Relaxed point defects in Dy2O3 (Ia-3)

Each is one defect in a periodic cell, named by the atoms that it adds and removes. Nearby atoms may have rearranged, and its site needn't be the most stable one. Unless it was free, the lattice is the bulk crystal's, which may come from another functional.

F in place of one O atom (Dy32FO47, charge -1), loosely relaxed in r2SCAN:
80
Lattice="0 0 -10.5978 0 10.5978 0 10.5978 0 0" pbc="T T T"
Dy 10.592 5.314 -10.55
Dy 2.657 8.268 -10.585
O 3.811 1.373 -9.556
O 6.819 3.922 -9.579
O 9.107 9.231 -9.567
O 1.49 6.689 -9.528
O 9.55 1.493 -9.237
O 1.041 3.792 -9.217
O 6.344 6.785 -9.238
O 4.256 9.117 -9.226
O 6.679 1.044 -9.129
O 3.943 4.255 -9.117
O 9.22 6.373 -9.078
O 1.368 9.576 -9.081
Dy 5.31 2.657 -8.295
Dy 0.015 7.932 -8.28
Dy 2.329 5.305 -7.954
Dy 7.64 5.281 -7.953
Dy 8.269 10.59 -7.98
Dy 2.99 0.032 -7.928
Dy 0.014 2.637 -7.613
Dy 5.305 7.948 -7.626
O 9.255 4.209 -6.781
O 3.952 6.354 -6.807
O 6.668 9.549 -6.801
O 1.366 1.036 -6.722
O 4.275 1.519 -6.671
O 6.379 3.805 -6.698
O 1.075 6.786 -6.654
O 9.515 9.052 -6.698
O 1.539 3.905 -6.45
O 9.102 1.319 -6.351
O 6.827 6.673 -6.387
O 3.804 9.231 -6.359
Dy 10.557 10.457 -5.407
Dy 5.277 0.009 -5.314
Dy 7.951 2.969 -5.308
Dy 5.351 5.314 -5.313
Dy 2.665 7.611 -5.295
Dy 7.933 8.244 -5.291
Dy 2.604 2.414 -5.219
Dy 0.121 5.174 -5.183
O 3.979 3.895 -4.386
O 6.782 1.351 -4.266
O 1.509 9.255 -4.259
O 9.117 6.645 -4.229
F 0.847 1.287 -3.905
O 9.465 3.751 -3.903
O 4.263 6.765 -3.945
O 6.331 9.079 -3.936
O 3.868 1.029 -3.814
O 6.69 4.254 -3.805
O 1.394 6.444 -3.784
O 9.22 9.531 -3.839
Dy 5.306 2.642 -3.022
Dy -0.001 7.944 -2.98
Dy 2.919 5.147 -2.773
Dy 8.286 5.293 -2.651
Dy 7.618 10.591 -2.662
Dy 2.347 10.547 -2.603
Dy 0.116 2.82 -2.32
Dy 5.273 7.903 -2.316
O 9.244 1.032 -1.526
O 6.674 6.345 -1.505
O 3.926 9.546 -1.493
O 6.355 1.483 -1.39
O 4.27 3.789 -1.406
O 9.547 6.808 -1.353
O 1.058 9.099 -1.358
O 1.402 4.369 -1.327
O 1.512 1.391 -1.085
O 6.785 9.219 -1.054
O 9.147 3.941 -1.044
O 3.802 6.672 -1.025
Dy 5.306 0.005 -0.007
Dy 10.594 0.021 -0.027
Dy 7.977 2.309 -0.043
Dy 2.662 3.011 -0.003
Dy 5.285 5.298 -0.034
Dy 7.942 7.612 -0.002

F in place of one O atom (Dy32FO47, atomic moments summing to 0.6 μB), loosely relaxed in r2SCAN:
80
Lattice="0 0 -10.5978 0 10.5978 0 10.5978 0 0" pbc="T T T"
Dy 5.305 0.015 -10.582
Dy 7.917 2.305 -10.571
Dy 0.019 5.314 -10.564
Dy 2.657 8.268 -10.585
O 3.78 1.38 -9.569
O 6.781 3.933 -9.559
O 9.112 9.23 -9.558
O 1.517 6.657 -9.537
O 9.548 1.488 -9.226
O 1.045 3.782 -9.215
O 3.911 4.31 -9.223
O 6.354 6.799 -9.24
O 4.258 9.104 -9.235
O 6.656 1.052 -9.095
O 9.232 6.349 -9.098
O 1.373 9.553 -9.105
Dy 5.218 2.728 -8.258
Dy 0.024 7.924 -8.299
Dy 8.268 0.001 -7.964
Dy 7.61 5.292 -7.952
Dy 3.009 10.578 -7.956
Dy 2.363 5.21 -7.881
Dy 10.59 2.649 -7.591
Dy 5.304 7.941 -7.617
O 1.41 1.059 -6.763
O 9.218 4.252 -6.787
O 3.912 6.408 -6.81
O 6.685 9.53 -6.789
O 4.355 1.364 -6.719
O 6.415 3.779 -6.688
O 1.042 6.784 -6.664
O 9.563 9.085 -6.68
O 6.781 6.652 -6.355
O 9.117 1.344 -6.337
O 1.385 3.915 -6.284
O 3.803 9.211 -6.342
Dy 2.842 2.43 -5.511
Dy 5.228 5.223 -5.382
Dy 10.585 10.519 -5.387
Dy 7.944 2.974 -5.296
Dy 10.575 5.313 -5.295
Dy 2.652 7.608 -5.303
Dy 7.929 8.262 -5.302
Dy 5.303 10.558 -5.293
O 6.783 1.354 -4.248
O 3.788 3.929 -4.187
O 9.084 6.676 -4.23
O 1.501 9.27 -4.249
O 3.875 1.073 -3.86
F 0.991 1.535 -3.949
O 9.562 3.779 -3.908
O 4.248 6.785 -3.942
O 6.367 9.081 -3.919
O 6.665 4.237 -3.82
O 1.357 6.367 -3.795
O 9.241 9.573 -3.826
Dy 5.289 2.65 -2.994
Dy 10.594 7.955 -2.98
Dy 8.271 5.302 -2.656
Dy 7.609 -0.001 -2.649
Dy 2.985 5.317 -2.648
Dy 2.366 10.565 -2.631
Dy 5.307 7.934 -2.323
Dy 10.54 2.714 -2.235
O 9.221 1.055 -1.489
O 1.356 4.271 -1.486
O 6.685 6.359 -1.516
O 3.931 9.56 -1.509
O 6.339 1.493 -1.372
O 4.256 3.809 -1.389
O 9.561 6.792 -1.367
O 1.063 9.102 -1.368
O 1.489 1.381 -1.13
O 3.815 6.687 -1.06
O 9.104 3.927 -1.028
O 6.791 9.23 -1.043
Dy 0.006 0.002 -0.001
Dy 2.655 3.003 -0.019
Dy 5.308 5.306 -0.026
Dy 7.953 7.612 -0.002

F in place of one O atom (Dy64FO95, charge +1), relaxed in r2SCAN:
160
Lattice="-10.5978 -10.5978 0 -10.5978 0 -10.5978 0 -10.5978 -10.5978" pbc="T T T"
O -12.099 -11.97 -20.147
O -14.851 -14.404 -19.827
O -17.266 -16.942 -19.701
Dy -12.926 -10.598 -18.563
Dy -13.59 -15.898 -18.544
Dy -15.9 -13.25 -18.208
Dy -10.596 -7.952 -18.2
O -17.269 -14.854 -17.391
O -14.526 -11.647 -17.392
O -16.922 -19.688 -17.28
O -14.855 -17.391 -17.27
O -11.65 -12.111 -17.278
O -9.211 -9.554 -17.341
O -19.689 -17.278 -16.94
O -14.401 -14.525 -16.942
O -12.083 -9.25 -16.936
Dy -10.635 -10.692 -15.979
Dy -7.861 -8.267 -15.97
Dy -13.25 -18.206 -15.895
Dy -15.889 -15.888 -15.894
Dy -10.599 -15.894 -15.896
Dy -18.548 -13.587 -15.897
Dy -13.271 -12.916 -15.89
O -17.39 -17.264 -14.862
O -14.402 -9.23 -14.854
O -14.42 -19.826 -14.849
O -12.095 -14.517 -14.847
O -9.095 -11.925 -14.846
O -11.646 -17.387 -14.525
O -16.943 -14.399 -14.523
O -14.852 -12.094 -14.524
F -9.585 -9.067 -14.545
O -11.609 -6.833 -14.523
O -14.528 -16.945 -14.395
O -19.825 -14.855 -14.401
O -9.226 -14.832 -14.398
O -11.961 -11.628 -14.415
O -6.727 -9.534 -14.423
Dy -15.9 -18.542 -13.587
Dy -10.601 -13.248 -13.582
Dy -12.906 -5.293 -13.254
Dy -18.202 -15.885 -13.247
Dy -12.907 -15.897 -13.243
Dy -8.237 -10.657 -13.2
Dy -13.593 -10.599 -13.249
Dy -2.99 -10.598 -13.247
Dy -10.599 -18.545 -12.908
Dy -5.284 -13.265 -12.906
Dy -15.899 -13.246 -12.903
Dy -10.654 -7.887 -12.826
O -11.975 -20.148 -12.092
O -9.228 -16.939 -12.094
O -14.527 -14.85 -12.092
O -6.663 -11.655 -12.094
O -17.271 -11.641 -12.093
O -11.971 -9.547 -12.094
O -9.233 -6.331 -12.086
O -11.639 -14.397 -11.968
O -20.156 -12.095 -11.966
O -9.534 -12.104 -11.963
O -14.85 -9.104 -11.973
O -4.264 -9.105 -11.97
O -6.352 -6.791 -11.974
O -11.645 -3.807 -11.97
O -9.103 -9.221 -11.719
O -12.096 -17.268 -11.641
O -17.397 -14.521 -11.64
O -6.789 -14.529 -11.646
O -14.401 -11.97 -11.642
O -3.804 -11.971 -11.645
O -12.089 -6.672 -11.633
Dy -10.603 -21.193 -10.603
Dy -7.948 -18.204 -10.604
Dy -15.897 -15.894 -10.599
Dy -10.602 -15.903 -10.594
Dy -13.248 -13.591 -10.597
Dy -18.546 -12.899 -10.602
Dy -7.943 -12.928 -10.578
Dy -15.9 -10.599 -10.601
Dy -10.597 -10.605 -10.597
Dy -5.29 -10.601 -10.587
Dy -13.259 -8.304 -10.585
Dy -2.653 -8.286 -10.602
Dy -7.946 -7.607 -10.602
Dy -10.59 -5.278 -10.582
Dy -13.249 -2.99 -10.598
O -12.086 -11.968 -9.561
O -17.392 -9.224 -9.55
O -6.805 -9.231 -9.565
O -14.393 -6.671 -9.559
O -3.809 -6.671 -9.553
O -9.102 -14.53 -9.549
O -9.099 -3.922 -9.548
O -9.551 -17.4 -9.221
O -14.854 -14.402 -9.223
O -16.944 -12.092 -9.223
O -6.344 -12.097 -9.227
O -11.633 -9.105 -9.232
O -1.051 -9.102 -9.22
O -9.555 -6.797 -9.23
O -11.97 -14.851 -9.099
O -9.225 -11.643 -9.107
O -14.519 -9.557 -9.106
O -3.934 -9.551 -9.103
O -6.679 -6.345 -9.107
O -11.972 -4.254 -9.102
O -9.231 -1.036 -9.093
Dy -10.599 -13.249 -8.289
Dy -15.882 -7.942 -8.308
Dy -5.307 -7.945 -8.291
Dy -10.595 -2.66 -8.306
Dy -8.288 -15.896 -7.952
Dy -18.201 -10.605 -7.958
Dy -12.9 -10.6 -7.947
Dy -7.609 -10.598 -7.946
Dy -8.291 -5.301 -7.943
Dy -2.988 -5.304 -7.95
Dy -10.599 -7.947 -7.602
Dy -5.297 -2.652 -7.605
O -14.526 -11.64 -6.792
O -9.229 -9.553 -6.795
O -1.367 -6.358 -6.792
O -11.973 -6.34 -6.791
O -6.675 -4.251 -6.791
O -9.555 -14.408 -6.67
O -11.646 -12.098 -6.672
O -6.348 -9.102 -6.675
O -4.253 -6.801 -6.672
O -9.554 -3.79 -6.669
O -6.797 -11.972 -6.346
O -12.099 -9.226 -6.345
O -9.104 -6.667 -6.343
O -3.802 -3.93 -6.346
O -6.797 -1.367 -6.345
Dy -10.591 -15.895 -5.302
Dy -13.248 -12.909 -5.3
Dy -10.6 -10.597 -5.298
Dy -5.308 -10.596 -5.301
Dy -7.953 -8.291 -5.297
Dy -2.652 -7.617 -5.302
Dy -5.298 -5.301 -5.3
Dy -7.943 -2.989 -5.298
Dy -5.291 -0.015 -5.3
O -9.106 -11.971 -4.253
O -6.793 -6.67 -4.256
O -1.497 -3.941 -4.258
O -9.557 -9.103 -3.927
O -6.342 -3.802 -3.926
O -4.26 -1.495 -3.926
O -11.974 -11.649 -3.803
O -6.674 -9.554 -3.804
O -3.913 -6.351 -3.809
Dy -10.598 -13.246 -2.99
Dy -5.303 -7.951 -2.996
Dy -7.609 -5.303 -2.652
Dy -8.295 -10.597 -2.65
O -3.918 -4.265 -1.5
O -6.341 -6.795 -1.376
O -9.107 -9.225 -1.043
Dy -5.301 -5.302 -0.002

F in place of one O atom (Dy32FO47, charge +1), loosely relaxed in HSE06:
80
Lattice="0 0 -10.5978 0 10.5978 0 10.5978 0 0" pbc="T T T"
Dy 7.934 2.292 -10.592
Dy 0.006 5.315 -10.582
Dy 2.655 8.279 -10.585
Dy 5.306 10.594 -10.595
O 3.801 1.372 -9.565
O 6.792 3.919 -9.561
O 9.109 9.224 -9.56
O 1.492 6.676 -9.548
O 9.555 1.486 -9.226
O 1.047 3.802 -9.225
O 6.346 6.786 -9.226
O 4.251 9.105 -9.226
O 6.674 1.043 -9.116
O 3.92 4.249 -9.114
O 9.222 6.345 -9.106
O 1.373 9.561 -9.107
Dy 5.307 2.659 -8.317
Dy 0.003 7.938 -8.312
Dy 2.306 5.3 -7.951
Dy 7.601 5.293 -7.952
Dy 3.001 10.588 -7.963
Dy 8.282 10.597 -7.968
Dy -0.001 2.649 -7.602
Dy 5.295 7.942 -7.608
O 9.225 4.242 -6.785
O 3.922 6.345 -6.787
O 6.674 9.547 -6.792
O 1.388 1.048 -6.745
O 4.267 1.503 -6.693
O 6.344 3.803 -6.681
O 1.044 6.795 -6.676
O 9.546 9.09 -6.687
O 6.792 6.674 -6.351
O 3.806 9.227 -6.351
O 9.117 1.352 -6.343
O 1.499 3.917 -6.348
Dy 2.741 2.33 -5.381
Dy 10.555 10.5 -5.389
Dy 7.942 2.987 -5.305
Dy 0.005 5.305 -5.304
Dy 5.31 5.306 -5.303
Dy 2.655 7.603 -5.305
Dy 7.927 8.283 -5.296
Dy 5.306 10.585 -5.306
O 6.774 1.37 -4.254
O 3.814 3.929 -4.269
O 9.105 6.669 -4.253
O 1.494 9.267 -4.247
F 1.015 1.529 -3.948
O 9.583 3.776 -3.92
O 4.255 6.793 -3.926
O 6.341 9.106 -3.927
O 3.866 1.065 -3.834
O 6.687 4.246 -3.811
O 1.376 6.363 -3.811
O 9.23 9.561 -3.827
Dy 5.296 2.654 -3.002
Dy 10.595 7.946 -2.992
Dy 2.999 5.309 -2.654
Dy 8.292 5.311 -2.653
Dy 7.596 10.596 -2.652
Dy 2.357 10.537 -2.602
Dy 5.312 7.932 -2.302
Dy 10.539 2.718 -2.223
O 9.219 1.057 -1.496
O 1.367 4.267 -1.488
O 6.68 6.338 -1.495
O 3.927 9.543 -1.495
O 6.338 1.487 -1.382
O 4.246 3.812 -1.388
O 9.553 6.79 -1.377
O 1.062 9.098 -1.371
O 1.488 1.381 -1.123
O 6.789 9.219 -1.051
O 9.111 3.922 -1.04
O 3.812 6.675 -1.049
Dy 2.654 3 -0.01
Dy 5.298 5.297 -0.003
Dy 7.947 7.598 -0.003
Dy 10.594 10.594 -0.006

F in place of one O atom (Dy32FO47, atomic moments summing to 0.6 μB), relaxed in HSE06:
80
Lattice="0 0 -10.5978 0 10.5978 0 10.5978 0 0" pbc="T T T"
Dy 0.004 0.002 -10.596
Dy 5.306 0.011 -10.585
Dy 7.916 2.296 -10.571
Dy 0.018 5.317 -10.567
Dy 2.655 8.275 -10.588
O 3.791 1.385 -9.568
O 6.78 3.93 -9.558
O 9.115 9.225 -9.56
O 1.507 6.666 -9.544
O 9.546 1.485 -9.221
O 1.046 3.793 -9.209
O 3.91 4.309 -9.216
O 6.355 6.793 -9.236
O 4.253 9.107 -9.233
O 6.665 1.045 -9.105
O 9.23 6.35 -9.106
O 1.376 9.55 -9.109
Dy 5.229 2.725 -8.267
Dy 0.023 7.923 -8.306
Dy 7.609 5.293 -7.952
Dy 3.015 10.583 -7.959
Dy 8.274 10.595 -7.968
Dy 2.355 5.221 -7.885
Dy -0.001 2.647 -7.585
Dy 5.305 7.942 -7.612
O 1.413 1.055 -6.755
O 9.219 4.247 -6.785
O 3.912 6.407 -6.803
O 6.687 9.53 -6.785
O 4.353 1.374 -6.721
O 6.415 3.789 -6.69
O 1.044 6.782 -6.667
O 9.56 9.088 -6.684
O 6.78 6.657 -6.362
O 9.119 1.346 -6.343
O 1.397 3.91 -6.288
O 3.808 9.211 -6.347
Dy 2.835 2.414 -5.499
Dy 5.237 5.233 -5.374
Dy 10.576 10.514 -5.388
Dy 7.946 2.982 -5.295
Dy 10.582 5.308 -5.298
Dy 2.654 7.606 -5.304
Dy 7.926 8.268 -5.302
Dy 5.302 10.564 -5.296
O 6.78 1.359 -4.246
O 3.798 3.924 -4.194
O 9.09 6.678 -4.232
O 1.496 9.269 -4.246
O 3.872 1.072 -3.856
F 0.976 1.525 -3.938
O 9.562 3.787 -3.903
O 4.243 6.782 -3.938
O 6.366 9.087 -3.917
O 6.67 4.233 -3.82
O 1.363 6.37 -3.802
O 9.236 9.567 -3.829
Dy 5.29 2.65 -2.997
Dy 10.595 7.951 -2.987
Dy 7.602 -0.001 -2.65
Dy 2.992 5.313 -2.652
Dy 8.277 5.305 -2.657
Dy 2.359 10.563 -2.625
Dy 5.306 7.932 -2.318
Dy 10.532 2.717 -2.223
O 9.215 1.055 -1.483
O 1.359 4.269 -1.48
O 6.688 6.359 -1.511
O 3.925 9.556 -1.507
O 6.339 1.487 -1.375
O 4.252 3.812 -1.391
O 9.557 6.79 -1.372
O 1.061 9.106 -1.372
O 1.484 1.385 -1.128
O 3.817 6.689 -1.063
O 9.104 3.925 -1.028
O 6.788 9.224 -1.048
Dy 2.654 3.01 -0.013
Dy 5.306 5.304 -0.024
Dy 7.951 7.606 -0.003

F in place of one O atom (Dy32FO47, charge -1), relaxed in HSE06:
80
Lattice="0 0 -10.5978 0 10.5978 0 10.5978 0 0" pbc="T T T"
Dy 10.592 5.315 -10.553
Dy 2.66 8.276 -10.583
O 3.816 1.377 -9.557
O 6.814 3.919 -9.577
O 9.111 9.227 -9.563
O 1.486 6.694 -9.526
O 9.549 1.485 -9.234
O 1.043 3.799 -9.216
O 6.349 6.781 -9.234
O 4.26 9.118 -9.223
O 6.684 1.041 -9.13
O 3.938 4.25 -9.124
O 9.218 6.374 -9.083
O 1.373 9.573 -9.086
Dy 5.313 2.654 -8.304
Dy 0.016 7.931 -8.287
Dy 2.322 5.307 -7.954
Dy 7.633 5.282 -7.952
Dy 8.276 10.587 -7.978
Dy 3.003 0.028 -7.93
Dy 0.013 2.638 -7.609
Dy 5.308 7.946 -7.619
O 9.252 4.2 -6.778
O 3.95 6.356 -6.803
O 6.674 9.545 -6.794
O 1.372 1.04 -6.72
O 4.293 1.496 -6.688
O 6.379 3.812 -6.702
O 1.082 6.781 -6.659
O 9.519 9.061 -6.698
O 1.534 3.903 -6.457
O 9.106 1.322 -6.356
O 6.824 6.676 -6.385
O 3.812 9.226 -6.363
Dy 10.555 10.464 -5.405
Dy 5.279 0.005 -5.314
Dy 7.949 2.975 -5.309
Dy 5.349 5.315 -5.311
Dy 2.663 7.606 -5.299
Dy 7.934 8.253 -5.289
Dy 2.609 2.424 -5.22
Dy 0.127 5.166 -5.177
O 3.987 3.89 -4.39
O 6.772 1.355 -4.26
O 1.504 9.254 -4.256
O 9.12 6.649 -4.222
F 0.845 1.282 -3.895
O 9.453 3.763 -3.901
O 4.258 6.76 -3.942
O 6.334 9.083 -3.931
O 3.864 1.034 -3.821
O 6.69 4.252 -3.809
O 1.394 6.45 -3.794
O 9.216 9.529 -3.841
Dy 5.303 2.643 -3.025
Dy 10.596 7.943 -2.987
Dy 2.906 5.134 -2.784
Dy 8.288 5.297 -2.653
Dy 7.608 10.59 -2.657
Dy 2.344 10.548 -2.6
Dy 0.118 2.829 -2.324
Dy 5.273 7.902 -2.307
O 9.229 1.021 -1.506
O 6.675 6.346 -1.498
O 3.921 9.544 -1.49
O 6.355 1.479 -1.39
O 4.262 3.799 -1.414
O 9.546 6.804 -1.358
O 1.063 9.106 -1.362
O 1.402 4.369 -1.324
O 1.503 1.398 -1.093
O 6.78 9.214 -1.052
O 9.148 3.94 -1.048
O 3.818 6.685 -1.011
Dy 5.307 0.003 -0.005
Dy 10.593 0.019 -0.026
Dy 7.977 2.299 -0.04
Dy 2.662 3.017 -0.006
Dy 5.285 5.3 -0.032
Dy 7.944 7.605 -0.002

Zr in place of one Dy atom (Dy31O48Zr, charge -1), loosely relaxed in r2SCAN:
80
Lattice="0 0 -10.5978 0 10.5978 0 10.5978 0 0" pbc="T T T"
Dy 7.95 7.628 -10.595
Dy 2.668 8.297 -10.593
Dy 0.123 0.12 -10.495
Dy 2.526 2.914 -10.466
O 3.931 1.365 -9.628
O 6.788 3.94 -9.568
O 1.492 6.702 -9.565
O 9.146 9.245 -9.545
O 9.475 1.519 -9.226
O 0.949 3.945 -9.213
O 6.305 6.832 -9.242
O 4.184 9.246 -9.181
O 6.69 1.04 -9.118
O 3.901 4.241 -9.099
O 9.204 6.374 -9.106
O 1.445 9.519 -9.02
Dy 5.321 2.657 -8.327
Dy 0.004 7.948 -8.284
Zr 2.839 0.267 -8.183
Dy 8.297 0 -7.956
Dy 2.281 5.3 -7.952
Dy 7.606 5.306 -7.956
Dy 0.156 2.514 -7.699
Dy 5.233 7.991 -7.609
O 4.165 1.425 -6.819
O 9.216 4.263 -6.815
O 3.912 6.334 -6.8
O 6.667 9.546 -6.818
O 1.449 0.868 -6.704
O 6.329 3.78 -6.684
O 1.031 6.774 -6.669
O 9.54 9.08 -6.665
O 9.154 1.352 -6.357
O 1.502 3.877 -6.354
O 6.766 6.674 -6.357
O 3.801 9.193 -6.288
Dy 5.266 10.567 -5.353
Dy 2.655 2.266 -5.311
Dy 7.979 2.976 -5.344
Dy 5.287 5.288 -5.314
Dy 10.587 5.263 -5.328
Dy 2.644 7.599 -5.299
Dy 7.937 8.274 -5.307
Dy 10.595 10.56 -5.278
O 6.803 1.363 -4.286
O 3.801 3.901 -4.269
O 9.103 6.661 -4.267
O 1.482 9.192 -4.221
O 1.04 1.489 -3.953
O 9.544 3.792 -3.942
O 4.251 6.763 -3.923
O 6.334 9.104 -3.95
O 3.936 1.034 -3.842
O 6.673 4.246 -3.828
O 1.361 6.312 -3.787
O 9.219 9.522 -3.795
Dy 5.3 2.641 -3.002
Dy 0.006 7.939 -2.971
Dy 7.629 0.007 -2.669
Dy 8.278 5.299 -2.668
Dy 2.323 10.581 -2.665
Dy 2.988 5.256 -2.63
Dy 0.005 2.651 -2.327
Dy 5.303 7.934 -2.33
O 9.25 1.062 -1.491
O 1.361 4.246 -1.47
O 6.662 6.337 -1.502
O 3.954 9.542 -1.505
O 6.363 1.485 -1.397
O 4.265 3.783 -1.374
O 9.518 6.815 -1.385
O 1.073 9.109 -1.331
O 1.524 1.383 -1.159
O 9.095 3.944 -1.067
O 6.82 9.216 -1.079
O 3.797 6.672 -1.048
Dy 7.956 2.317 -0.021
Dy 5.271 5.281 -0.013
Dy 10.584 5.333 -0.02
Dy 5.354 10.582 -0.023

Zr in place of one Dy atom (Dy31O48Zr, atomic moments summing to 0.6 μB), loosely relaxed in r2SCAN:
80
Lattice="0 0 -10.5978 0 10.5978 0 10.5978 0 0" pbc="T T T"
Dy 5.302 0.009 -10.584
Dy 7.96 2.309 -10.579
Dy 2.641 2.974 -10.585
Dy 0.014 5.302 -10.589
Dy 5.314 5.311 -10.592
Dy 2.66 8.307 -10.595
O 3.81 1.38 -9.544
O 6.807 3.937 -9.544
O 1.51 6.685 -9.541
O 9.149 9.261 -9.534
O 9.607 1.411 -9.283
O 1.054 3.809 -9.218
O 6.358 6.822 -9.232
O 4.234 9.114 -9.214
O 1.314 9.608 -9.187
O 6.685 1.058 -9.087
O 3.926 4.256 -9.103
O 9.241 6.375 -9.102
Dy 5.306 2.662 -8.282
Dy 0.019 7.961 -8.289
Dy 2.974 0.013 -7.957
Dy 7.616 5.326 -7.951
Dy 8.306 0.003 -7.938
Dy 2.316 5.306 -7.936
Dy 0.012 2.641 -7.624
Dy 5.299 7.958 -7.605
O 1.38 1.054 -6.789
O 9.237 4.261 -6.804
O 3.93 6.353 -6.783
O 6.674 9.561 -6.79
O 4.255 1.495 -6.672
O 6.353 3.815 -6.668
O 1.055 6.808 -6.661
O 9.569 9.111 -6.674
O 9.114 1.384 -6.364
O 1.493 3.926 -6.342
O 6.795 6.682 -6.342
O 3.794 9.237 -6.337
Dy 0.008 0.014 -5.296
Dy 5.31 0.006 -5.284
Dy 2.661 2.316 -5.293
Dy 7.958 2.993 -5.298
Dy 0.005 5.314 -5.287
Dy 5.306 5.306 -5.292
Dy 2.646 7.617 -5.272
Dy 7.955 8.304 -5.302
O 6.821 1.366 -4.24
O 3.814 3.931 -4.244
O 9.104 6.692 -4.238
O 1.496 9.242 -4.223
O 1.058 1.511 -3.913
O 9.561 3.808 -3.923
O 4.256 6.797 -3.916
O 6.36 9.104 -3.906
O 3.937 1.056 -3.79
O 6.682 4.257 -3.803
O 1.366 6.358 -3.776
O 9.226 9.584 -3.849
Dy 5.326 2.648 -2.982
Dy 10.56 8 -2.949
Dy 2.309 0.02 -2.638
Dy 2.993 5.3 -2.639
Dy 8.305 5.295 -2.642
Dy 7.648 10.561 -2.598
Dy 0.003 2.66 -2.291
Dy 5.295 7.956 -2.293
O 1.384 4.234 -1.484
O 6.692 6.36 -1.495
O 3.924 9.571 -1.486
O 9.261 1.064 -1.448
O 6.374 1.496 -1.357
O 4.26 3.794 -1.361
O 9.584 6.748 -1.371
O 1.064 9.15 -1.337
O 1.412 1.315 -0.989
O 9.112 3.924 -1.028
O 3.809 6.676 -1.036
O 6.748 9.227 -1.013
Zr 10.503 10.503 -0.095
Dy 8 7.648 -0.038
